Relaxed structures: Pmn21 Cu2MgSiSe4(110) on P21/c HfO2(10-1)

1 cell of Cu2MgSiSe4(110) on 2 of HfO2(10-1), with [001] along [101]; the film is strained by +3.2% and −0.7% in the plane and −0.9% along its normal. The learned potential PET-MAD placed the film on the substrate, for up to three pairs of terminations. DFT then relaxed up to 6 Å on each side of the interface, with the rest of the substrate held and the rest of the film rigid, and the same atoms of each slab alone.

The interface (20 Cu, 40 Hf, 10 Mg, 80 O, 40 Se and 10 Si atoms), relaxed in r2SCAN+rVV10:
200
Lattice="0 6.7011 0 -10.3409 0 0 0 0 60.48" pbc="T T F"
O -5.58 5.865 7.506
O -0.41 5.865 7.506
Hf -5.343 0.942 8.443
Hf -0.172 0.942 8.443
O -6.394 2.889 8.414
O -1.224 2.889 8.414
O -9.11 2.549 8.627
O -3.94 2.549 8.627
Hf -10.25 4.399 8.822
Hf -5.08 4.399 8.822
O -9.373 6.367 9.465
O -4.202 6.367 9.465
O -6.844 0.722 9.673
O -1.673 0.722 9.673
Hf -7.598 2.687 10.112
Hf -2.427 2.687 10.112
O -6.49 4.677 10.316
O -1.319 4.677 10.316
O -9.009 4.205 10.654
O -3.838 4.205 10.654
Hf -7.963 6.146 10.866
Hf -2.792 6.146 10.866
O -8.628 1.393 11.394
O -3.457 1.393 11.394
O -6.049 2.514 11.587
O -0.878 2.514 11.587
Hf -5.387 4.398 12.231
Hf -0.217 4.398 12.231
O -6.411 6.389 12.383
O -1.241 6.389 12.383
O -9.086 5.922 12.652
O -3.916 5.922 12.652
Hf -10.132 1.22 12.758
Hf -4.962 1.22 12.758
O -9.493 3.136 13.423
O -4.323 3.136 13.423
O -6.908 4.235 13.585
O -1.737 4.235 13.585
Hf -7.542 6.173 14.22
Hf -2.371 6.173 14.22
O -6.504 1.446 14.36
O -1.334 1.446 14.36
O -9.007 0.967 14.623
O -3.837 0.967 14.623
Hf -7.97 2.941 14.763
Hf -2.799 2.941 14.763
O -8.604 4.879 15.397
O -3.433 4.879 15.397
O -6.018 5.977 15.56
O -0.848 5.977 15.56
Hf -5.385 1.214 16.194
Hf -0.214 1.214 16.194
O -6.422 3.188 16.334
O -1.252 3.188 16.334
O -9.089 2.709 16.597
O -3.919 2.709 16.597
Hf -10.127 4.683 16.737
Hf -4.956 4.683 16.737
O -9.493 6.621 17.372
O -4.323 6.621 17.372
O -6.908 1.018 17.534
O -1.737 1.018 17.534
Hf -7.542 2.956 18.169
Hf -2.371 2.956 18.169
O -6.504 4.93 18.309
O -1.334 4.93 18.309
O -9.007 4.452 18.571
O -3.837 4.452 18.571
Hf -7.97 6.426 18.712
Hf -2.799 6.426 18.712
O -8.604 1.662 19.346
O -3.433 1.662 19.346
O -6.018 2.761 19.509
O -0.848 2.761 19.509
Hf -5.385 4.698 20.143
Hf -0.214 4.698 20.143
O -6.422 6.673 20.283
O -1.252 6.673 20.283
O -9.089 6.194 20.546
O -3.919 6.194 20.546
Hf -10.127 1.467 20.686
Hf -4.956 1.467 20.686
O -9.493 3.404 21.321
O -4.323 3.404 21.321
O -6.908 4.503 21.483
O -1.737 4.503 21.483
Hf -7.549 6.432 22.137
Hf -2.374 6.43 22.133
O -6.512 1.717 22.235
O -1.32 1.721 22.285
O -9.008 1.243 22.544
O -3.819 1.242 22.5
Hf -7.97 3.229 22.653
Hf -2.797 3.228 22.667
O -8.63 5.14 23.333
O -3.443 5.13 23.281
O -6.028 6.245 23.455
O -0.865 6.259 23.52
Hf -5.367 1.485 24.028
Hf -0.221 1.494 24.112
O -6.405 3.447 24.196
O -1.256 3.448 24.312
O -3.905 2.958 24.52
O -9.072 2.979 24.558
Hf -4.964 4.948 24.705
Hf -10.182 4.966 24.729
O -4.255 0.179 25.145
O -9.422 0.235 25.319
O -6.789 1.305 25.424
O -1.662 1.249 25.503
Hf -7.603 3.307 25.989
Hf -2.531 3.163 26.151
O -6.547 5.152 26.178
O -1.287 5.224 26.347
O -3.791 4.748 26.42
Hf -7.865 0.024 26.526
O -9.032 4.721 26.515
Hf -2.873 6.691 26.538
O -3.469 1.772 27.174
O -8.036 1.969 27.37
Mg -0.127 5.062 27.928
Se -0.888 2.731 28.45
Cu -9.036 2.17 29.069
Se -8.732 6.453 29.162
Se -4.487 2.909 29.737
Se -2.268 6.419 29.685
Si -2.432 2.057 30.034
Cu -4.102 5.125 30.326
Se -7.925 3.108 30.88
Si -8.02 5.383 31.055
Se -5.926 6.293 31.337
Cu -5.854 1.987 31.435
Cu -1.633 5.269 31.866
Se -1.619 2.818 32.061
Mg -9.547 1.966 32.524
Se -9.63 6.041 32.537
Se -5.173 2.747 33.583
Mg -5.162 5.329 33.597
Cu -2.951 1.929 33.91
Se -2.774 6.215 33.904
Cu -8.743 5.301 34.668
Se -8.721 2.882 34.834
Si -6.614 2.029 35.184
Se -6.69 6.419 35.296
Se -1.992 3.058 35.836
Si -2.093 5.373 35.932
Se -10.326 6.221 36.279
Cu -10.275 1.945 36.463
Se -5.946 2.88 37.214
Cu -5.73 5.31 37.22
Mg -3.527 2.011 37.601
Se -3.49 6.093 37.599
Se -9.554 2.744 38.629
Mg -9.559 5.356 38.604
Cu -7.314 1.929 39.003
Se -7.137 6.215 38.997
Cu -2.765 5.301 39.761
Se -2.743 2.882 39.927
Si -0.636 2.029 40.277
Se -0.712 6.419 40.389
Se -6.355 3.058 40.929
Si -6.456 5.373 41.025
Se -4.348 6.221 41.372
Cu -4.297 1.945 41.556
Se -10.309 2.88 42.307
Cu -10.093 5.31 42.313
Mg -7.89 2.011 42.694
Se -7.853 6.093 42.692
Se -3.576 2.744 43.722
Mg -3.581 5.356 43.697
Cu -1.336 1.929 44.096
Se -1.159 6.215 44.09
Cu -7.128 5.301 44.854
Se -7.106 2.882 45.02
Si -4.999 2.029 45.37
Se -5.075 6.419 45.482
Se -0.378 3.058 46.022
Si -0.478 5.373 46.118
Se -8.711 6.221 46.465
Cu -8.66 1.945 46.649
Se -4.331 2.88 47.4
Cu -4.115 5.31 47.406
Mg -1.912 2.011 47.787
Se -1.875 6.093 47.785
Se -7.86 2.715 48.79
Mg -7.912 5.345 48.793
Se -5.483 6.201 49.239
Cu -5.598 1.948 49.317
Se -1.075 2.95 50.027
Cu -1.258 5.402 49.977
Si -9.351 2.055 50.423
Se -9.457 6.431 50.566
Cu -2.693 1.602 51.055
Se -4.587 3.033 51.259
Si -4.719 5.367 51.284
Se -2.649 6.11 51.769
Mg -6.55 1.591 51.968
Cu -8.046 5.119 51.953
Se -8.689 2.888 52.431
Se -6.115 5.998 52.971

The strained slab of Pmn21 Cu2MgSiSe4(110) alone (20 Cu, 10 Mg, 40 Se and 10 Si atoms), relaxed in r2SCAN+rVV10:
80
Lattice="0 6.7011 0 -10.3409 0 0 0 0 38.4" pbc="T T F"
Se -0.957 2.643 6.875
Se -8.715 6.231 7.417
Cu -9.347 1.772 7.88
Mg -0.498 4.926 7.883
Se -4.408 2.756 8.124
Si -2.332 2.014 8.587
Se -2.448 6.374 8.596
Cu -4.336 4.961 8.807
Se -7.943 3.068 9.274
Si -8.051 5.398 9.425
Se -5.982 6.277 9.839
Cu -5.821 2.015 9.884
Cu -1.498 5.265 10.542
Se -1.573 2.833 10.63
Mg -9.479 1.97 11.049
Se -9.55 6.036 11.056
Se -5.177 2.721 12.078
Mg -5.175 5.317 12.095
Cu -2.94 1.918 12.448
Se -2.763 6.203 12.442
Cu -8.732 5.289 13.206
Se -8.711 2.87 13.371
Si -6.604 2.017 13.722
Se -6.68 6.407 13.834
Se -1.982 3.046 14.373
Si -2.082 5.361 14.469
Se -10.315 6.21 14.816
Cu -10.264 1.933 15.001
Se -5.935 2.868 15.752
Cu -5.719 5.298 15.758
Mg -3.517 1.999 16.138
Se -3.479 6.082 16.136
Mg -9.548 5.344 17.142
Se -9.543 2.732 17.167
Cu -7.303 1.918 17.541
Se -7.126 6.203 17.535
Cu -2.754 5.289 18.299
Se -2.733 2.87 18.464
Si -0.626 2.017 18.815
Se -0.702 6.407 18.927
Se -6.345 3.046 19.466
Si -6.445 5.361 19.563
Se -4.337 6.21 19.909
Cu -4.286 1.933 20.094
Se -10.298 2.868 20.845
Cu -10.082 5.298 20.851
Mg -7.88 1.999 21.231
Se -7.842 6.082 21.229
Mg -3.57 5.344 22.235
Se -3.565 2.732 22.26
Cu -1.325 1.918 22.634
Se -1.148 6.203 22.628
Cu -7.117 5.289 23.392
Se -7.096 2.87 23.557
Si -4.988 2.017 23.908
Se -5.065 6.407 24.02
Se -0.367 3.046 24.559
Si -0.467 5.361 24.655
Se -8.7 6.21 25.002
Cu -8.649 1.933 25.187
Se -4.32 2.868 25.938
Cu -4.104 5.298 25.944
Mg -1.902 1.999 26.325
Se -1.864 6.082 26.322
Se -7.849 2.703 27.328
Mg -7.901 5.333 27.33
Se -5.472 6.189 27.776
Cu -5.587 1.936 27.855
Cu -1.247 5.391 28.515
Se -1.064 2.938 28.564
Si -9.34 2.043 28.961
Se -9.446 6.42 29.104
Cu -2.682 1.59 29.593
Se -4.576 3.021 29.797
Si -4.708 5.355 29.822
Se -2.638 6.098 30.307
Mg -6.539 1.579 30.506
Cu -8.035 5.107 30.49
Se -8.678 2.876 30.969
Se -6.104 5.986 31.509
